Relaxed crystal structures

CuCo5Se8 (F-43m), relaxed in r2SCAN:
{"group": "F-43m", "cell": {"a": 9.963}, "sites": [["Cu", "4a", 0, 0, 0], ["Co", "4c", 0.25, 0.25, 0.25], ["Co", "16e", 0.6259, 0.6259, 0.6259], ["Se", "16e", 0.3861, 0.3861, 0.3861], ["Se", "16e", 0.8627, 0.8627, 0.8627]]}

KTi5Se8 (C2/m), relaxed in r2SCAN:
{"group": "C2/m", "cell": {"a": 18.97, "b": 3.656, "c": 9.15, "beta": 104.5}, "sites": [["K", "2a", 0, 0, 0], ["Ti", "2d", 0, 0.5, 0.5], ["Ti", "4i", 0.1545, 0, 0.4911], ["Ti", "4i", 0.2088, 0, 0.8522], ["Se", "4i", 0.0737, 0, 0.6705], ["Se", "4i", 0.24, 0.5, 0.661], ["Se", "4i", 0.0865, 0.5, 0.3186], ["Se", "4i", 0.1612, 0.5, -0.0035]]}

KHf5Se8 (C2/m), relaxed in r2SCAN:
{"group": "C2/m", "cell": {"a": 19.555, "b": 3.762, "c": 9.475, "beta": 104.74}, "sites": [["K", "2a", 0, 0, 0], ["Hf", "2d", 0, 0.5, 0.5], ["Hf", "4i", 0.1582, 0, 0.4976], ["Hf", "4i", 0.2074, 0, 0.8475], ["Se", "4i", 0.0732, 0, 0.6752], ["Se", "4i", 0.2437, 0.5, 0.667], ["Se", "4i", 0.0868, 0.5, 0.3188], ["Se", "4i", 0.1596, 0.5, -0.0024]]}

TaNb5Se8 (Pm), relaxed in r2SCAN:
{"group": "Pm", "cell": {"a": 10.134, "b": 3.466, "c": 10.117, "beta": 120.01}, "sites": [["Ta", "1a", 0.487, 0, 0.108], ["Nb", "1a", 0.8933, 0, 0.3813], ["Nb", "1a", 0.6169, 0, 0.5141], ["Nb", "1b", 0.51, 0.5, 0.8933], ["Nb", "1b", 0.1039, 0.5, 0.6193], ["Nb", "1b", 0.3799, 0.5, 0.487], ["Se", "1a", 0.3311, 0, 0.6667], ["Se", "1a", 0.3414, 0, 0.2799], ["Se", "1a", 0.7169, 0, 0.0626], ["Se", "1a", 0.9369, 0, 0.6583], ["Se", "1b", 0.6646, 0.5, 0.3335], ["Se", "1b", 0.6559, 0.5, 0.7204], ["Se", "1b", 0.28, 0.5, 0.9428], ["Se", "1b", 0.0601, 0.5, 0.3424]]}

Sc5HfSe8 (Immm), relaxed in r2SCAN:
{"group": "Immm", "cell": {"a": 7.731, "b": 10.728, "c": 7.64}, "sites": [["Hf", "2a", 0, 0, 0], ["Sc", "2c", 0.5, 0.5, 0], ["Sc", "8k", 0.25, 0.25, 0.25], ["Se", "8m", 0.2473, 0, 0.2482], ["Se", "4g", 0, 0.2548, 0], ["Se", "4h", 0, 0.2542, 0.5]]}

CrNb5Se8 (Pm), relaxed in r2SCAN:
{"group": "Pm", "cell": {"a": 10.11, "b": 3.524, "c": 10.098, "beta": 121.49}, "sites": [["Cr", "1a", 0.487, 0, 0.12], ["Nb", "1a", 0.8951, 0, 0.3855], ["Nb", "1a", 0.6221, 0, 0.5157], ["Nb", "1b", 0.5126, 0.5, 0.8756], ["Nb", "1b", 0.1103, 0.5, 0.6239], ["Nb", "1b", 0.3843, 0.5, 0.487], ["Se", "1a", 0.3334, 0, 0.6607], ["Se", "1a", 0.3367, 0, 0.2786], ["Se", "1a", 0.7038, 0, 0.0651], ["Se", "1a", 0.9488, 0, 0.6677], ["Se", "1b", 0.6617, 0.5, 0.3316], ["Se", "1b", 0.6696, 0.5, 0.7232], ["Se", "1b", 0.3045, 0.5, 0.9544], ["Se", "1b", 0.0548, 0.5, 0.3398]]}

Rh5IrSe8 (P2/m), relaxed in r2SCAN:
{"group": "P2/m", "cell": {"a": 10.929, "b": 11.457, "c": 6.561, "beta": 107.65}, "sites": [["Ir", "1a", 0, 0, 0], ["Ir", "2k", 0, 0.1611, 0.5], ["Rh", "1e", 0.5, 0.5, 0], ["Rh", "2l", 0.5, 0.66, 0.5], ["Rh", "4o", 0.3677, 0.1463, 0.9536], ["Rh", "4o", 0.8672, 0.6458, 0.9528], ["Rh", "2m", 0.3538, 0, 0.562], ["Rh", "2n", 0.8529, 0.5, 0.5607], ["Se", "2m", 0.4155, 0, 0.2292], ["Se", "2n", 0.9156, 0.5, 0.2289], ["Se", "2m", 0.1179, 0, 0.3905], ["Se", "2n", 0.618, 0.5, 0.3902], ["Se", "4o", 0.1277, 0.1572, 0.8877], ["Se", "4o", 0.6285, 0.6577, 0.8883], ["Se", "4o", 0.3575, 0.2075, 0.6058], ["Se", "4o", 0.8563, 0.7072, 0.6038]]}

Rh5IrSe8 (P2), relaxed in r2SCAN:
{"group": "P2", "cell": {"a": 10.934, "b": 11.439, "c": 6.564, "beta": 107.71}, "sites": [["Ir", "1a", 0, 0, 0], ["Rh", "1b", 0, 0.1604, 0.5], ["Rh", "1b", 0, 0.84, 0.5], ["Rh", "1c", 0.5, 0.499, 0], ["Rh", "1d", 0.5, 0.6599, 0.5], ["Rh", "1d", 0.5, 0.34, 0.5], ["Ir", "2e", 0.3675, 0.1467, 0.9541], ["Rh", "2e", 0.367, 0.854, 0.9531], ["Rh", "2e", 0.8669, 0.6464, 0.9527], ["Rh", "2e", 0.8676, 0.3547, 0.9524], ["Rh", "2e", 0.3533, 0.0001, 0.5626], ["Rh", "2e", 0.8532, 0.5002, 0.5612], ["Se", "2e", 0.4149, 0.0001, 0.2296], ["Se", "2e", 0.9156, 0.5005, 0.2293], ["Se", "2e", 0.118, 0.0002, 0.3907], ["Se", "2e", 0.6182, 0.4999, 0.3902], ["Se", "2e", 0.1282, 0.1577, 0.8885], ["Se", "2e", 0.1279, 0.8429, 0.888], ["Se", "2e", 0.6284, 0.6575, 0.8883], ["Se", "2e", 0.6293, 0.3415, 0.888], ["Se", "2e", 0.3569, 0.2076, 0.6052], ["Se", "2e", 0.357, 0.7922, 0.6054], ["Se", "2e", 0.8565, 0.708, 0.6049], ["Se", "2e", 0.8573, 0.2926, 0.6048]]}

Rh5IrSe8 (P2/m), relaxed in r2SCAN:
{"group": "P2/m", "cell": {"a": 6.348, "b": 3.672, "c": 11.182, "beta": 92.69}, "sites": [["Ir", "1a", 0, 0, 0], ["Rh", "1h", 0.5, 0.5, 0.5], ["Rh", "2m", 0.9781, 0, 0.2696], ["Rh", "2n", 0.4756, 0.5, 0.7671], ["Se", "2m", 0.3467, 0, 0.3658], ["Se", "2n", 0.8436, 0.5, 0.8695], ["Se", "2m", 0.3267, 0, 0.8796], ["Se", "2n", 0.8295, 0.5, 0.3793]]}
